Relaxed structures from a DFT study of the Si vacancy on Rh/Si-terminated B20 RhSi(100)

They can include metastable forms and reference structures, such as a clean host or a free molecule. Learned potentials proposed many of the starting structures, and made any amorphous part.

A slab (Rh40Si39), relaxed in r2SCAN with the first 30 atoms held:
79
Lattice="4.6829 -9.3657 0 9.3657 4.6829 0 0 0 23" pbc="T T F"
Rh 5.397 -8.651 6.5
Si 6.285 -6.284 6.525
Rh 5.397 -3.968 6.5
Rh 10.08 -3.968 6.5
Si 1.602 -1.602 6.525
Si 6.285 -1.602 6.525
Si 10.967 -1.602 6.525
Rh 5.397 0.715 6.5
Rh 10.08 0.715 6.5
Si 6.285 3.081 6.525
Rh 3.968 -6.31 7.412
Rh 8.651 -6.31 7.412
Si 3.081 -3.943 7.387
Si 7.764 -3.943 7.387
Si 12.447 -3.943 7.387
Rh 3.968 -1.627 7.412
Rh 8.651 -1.627 7.412
Si 3.081 0.74 7.387
Si 7.764 0.74 7.387
Rh 8.651 3.056 7.412
Rh 6.31 -5.397 8.841
Rh 10.992 -5.397 8.841
Rh 1.627 -0.715 8.841
Rh 6.31 -0.715 8.841
Rh 10.992 -0.715 8.841
Si 5.423 -7.764 8.867
Si 5.423 -3.081 8.867
Si 10.105 -3.081 8.867
Si 5.423 1.602 8.867
Si 10.105 1.602 8.867
Rh 7.732 -7.749 9.724
Si 3.951 -5.414 9.683
Si 8.631 -5.416 9.684
Rh 3.041 -3.06 9.723
Rh 7.732 -3.069 9.727
Rh 12.407 -3.056 9.735
Si 3.945 -0.726 9.685
Si 8.632 -0.734 9.678
Rh 7.721 1.613 9.724
Si 8.632 3.951 9.68
Rh 5.371 -8.625 11.142
Si 6.26 -6.284 11.229
Rh 5.386 -3.92 11.157
Rh 10.09 -3.933 11.197
Si 1.593 -1.567 11.21
Si 6.274 -1.571 11.2
Si 10.969 -1.577 11.202
Rh 5.377 0.744 11.195
Rh 10.075 0.747 11.168
Si 6.278 3.103 11.2
Rh 3.973 -6.269 12.003
Rh 8.64 -6.27 11.999
Rh 3.949 -1.59 12.009
Rh 8.648 -1.588 12.005
Rh 8.639 3.079 11.99
Si 3.086 -3.93 12.055
Si 7.762 -3.922 12.056
Si 12.493 -3.904 12.089
Si 2.997 0.786 12.111
Si 7.752 0.755 12.054
Rh 6.293 -5.321 13.447
Rh 10.947 -5.429 13.473
Rh 1.556 -0.782 13.476
Rh 6.261 -0.726 13.482
Rh 10.956 -0.695 13.458
Si 5.469 -3.082 13.622
Si 5.449 1.593 13.633
Si 10.142 1.595 13.617
Si 10.185 -3.096 13.66
Si 3.956 -5.348 14.215
Si 8.614 -5.297 14.224
Si 3.882 -0.665 14.238
Si 8.606 -0.628 14.238
Si 8.619 4.08 14.204
Rh 7.926 -7.728 14.307
Rh 3.147 -3.057 14.285
Rh 12.437 -3.054 14.262
Rh 7.854 -3.016 14.295
Rh 7.819 1.639 14.269

A slab (Rh40Si39), relaxed in r2SCAN with the first 30 atoms held:
79
Lattice="4.6829 -9.3657 0 9.3657 4.6829 0 0 0 23" pbc="T T F"
Rh 5.397 -8.651 6.5
Si 6.285 -6.284 6.525
Rh 5.397 -3.968 6.5
Rh 10.08 -3.968 6.5
Si 1.602 -1.602 6.525
Si 6.285 -1.602 6.525
Si 10.967 -1.602 6.525
Rh 5.397 0.715 6.5
Rh 10.08 0.715 6.5
Si 6.285 3.081 6.525
Rh 3.968 -6.31 7.412
Rh 8.651 -6.31 7.412
Si 3.081 -3.943 7.387
Si 7.764 -3.943 7.387
Si 12.447 -3.943 7.387
Rh 3.968 -1.627 7.412
Rh 8.651 -1.627 7.412
Si 3.081 0.74 7.387
Si 7.764 0.74 7.387
Rh 8.651 3.056 7.412
Rh 6.31 -5.397 8.841
Rh 10.992 -5.397 8.841
Rh 1.627 -0.715 8.841
Rh 6.31 -0.715 8.841
Rh 10.992 -0.715 8.841
Si 5.423 -7.764 8.867
Si 5.423 -3.081 8.867
Si 10.105 -3.081 8.867
Si 5.423 1.602 8.867
Si 10.105 1.602 8.867
Rh 7.721 -7.748 9.728
Si 3.951 -5.413 9.677
Si 8.623 -5.418 9.706
Rh 3.039 -3.06 9.72
Rh 7.723 -3.073 9.749
Rh 12.421 -3.075 9.72
Si 3.95 -0.732 9.676
Si 8.627 -0.74 9.678
Rh 7.732 1.617 9.72
Si 8.634 3.95 9.677
Rh 5.405 -8.607 11.193
Si 6.299 -6.237 11.219
Rh 5.374 -3.935 11.172
Rh 10.065 -3.923 11.171
Si 1.602 -1.572 11.196
Si 6.278 -1.594 11.203
Si 10.956 -1.582 11.2
Rh 5.391 0.748 11.163
Rh 10.08 0.738 11.172
Si 6.266 3.109 11.199
Rh 3.943 -6.278 11.986
Rh 8.65 -6.276 12.016
Rh 3.952 -1.592 12.003
Rh 8.643 -1.567 12.006
Rh 8.666 3.086 11.98
Si 3.074 -3.926 12.057
Si 12.448 -3.915 12.056
Si 3.081 0.764 12.065
Si 7.752 0.776 12.053
Si 7.846 -3.975 12.217
Rh 6.224 -5.391 13.442
Rh 11.017 -5.315 13.424
Rh 1.546 -0.755 13.483
Rh 6.244 -0.677 13.452
Rh 10.946 -0.708 13.474
Si 5.479 -7.773 13.634
Si 5.478 -3.078 13.632
Si 10.133 -3.083 13.646
Si 10.124 1.59 13.629
Si 5.431 1.688 13.579
Si 3.929 -5.315 14.227
Si 3.907 -0.685 14.245
Si 8.586 -0.602 14.24
Si 8.588 4.051 14.24
Rh 3.127 -3.056 14.289
Rh 12.528 -3.011 14.294
Rh 7.813 -2.891 14.313
Rh 3.115 1.506 14.274
Rh 7.797 1.665 14.277

A slab (Rh40Si39), relaxed in r2SCAN with the first 30 atoms held:
79
Lattice="4.6829 -9.3657 0 9.3657 4.6829 0 0 0 23" pbc="T T F"
Rh 5.397 -8.651 6.5
Si 6.285 -6.284 6.525
Rh 5.397 -3.968 6.5
Rh 10.08 -3.968 6.5
Si 1.602 -1.602 6.525
Si 6.285 -1.602 6.525
Si 10.967 -1.602 6.525
Rh 5.397 0.715 6.5
Rh 10.08 0.715 6.5
Si 6.285 3.081 6.525
Rh 3.968 -6.31 7.412
Rh 8.651 -6.31 7.412
Si 3.081 -3.943 7.387
Si 7.764 -3.943 7.387
Si 12.447 -3.943 7.387
Rh 3.968 -1.627 7.412
Rh 8.651 -1.627 7.412
Si 3.081 0.74 7.387
Si 7.764 0.74 7.387
Rh 8.651 3.056 7.412
Rh 6.31 -5.397 8.841
Rh 10.992 -5.397 8.841
Rh 1.627 -0.715 8.841
Rh 6.31 -0.715 8.841
Rh 10.992 -0.715 8.841
Si 5.423 -7.764 8.867
Si 5.423 -3.081 8.867
Si 10.105 -3.081 8.867
Si 5.423 1.602 8.867
Si 10.105 1.602 8.867
Rh 7.736 -7.728 9.708
Si 3.949 -5.409 9.682
Si 8.616 -5.411 9.696
Rh 3.048 -3.056 9.721
Rh 12.378 -3.059 9.743
Si 3.961 -0.735 9.675
Si 8.628 -0.742 9.684
Rh 7.725 1.618 9.729
Si 8.619 3.943 9.681
Rh 7.713 -3.064 9.755
Rh 5.357 -8.619 11.095
Si 6.239 -6.268 11.221
Rh 10 -4.002 11.179
Rh 5.378 -3.93 11.194
Si 1.603 -1.568 11.213
Si 6.277 -1.589 11.223
Si 10.943 -1.598 11.206
Rh 10.088 0.743 11.157
Rh 5.396 0.769 11.194
Si 6.252 3.102 11.219
Si 3.005 0.691 11.918
Rh 3.945 -6.265 11.983
Si 3.075 -3.938 12.047
Rh 3.943 -1.595 12.007
Rh 8.657 -1.582 12.003
Rh 8.698 3.073 11.994
Rh 8.591 -6.383 12.132
Si 12.505 -3.897 12.084
Si 7.784 0.775 12.072
Si 7.824 -3.978 12.242
Rh 6.268 -5.425 13.441
Rh 11.072 -5.33 13.422
Rh 6.284 -0.683 13.465
Rh 10.942 -0.695 13.456
Rh 1.677 -0.603 13.481
Si 5.571 1.722 13.547
Si 10.15 1.638 13.607
Si 5.498 -3.085 13.697
Si 10.189 -3.115 13.757
Si 7.327 -7.437 14.08
Si 3.947 -5.349 14.215
Si 8.621 -0.604 14.246
Si 8.673 4.088 14.22
Rh 3.095 -3.101 14.294
Rh 12.483 -3.021 14.255
Rh 7.86 -2.881 14.337
Si 3.949 -0.883 14.316
Rh 7.869 1.675 14.316
Rh 4.337 1.078 15.331
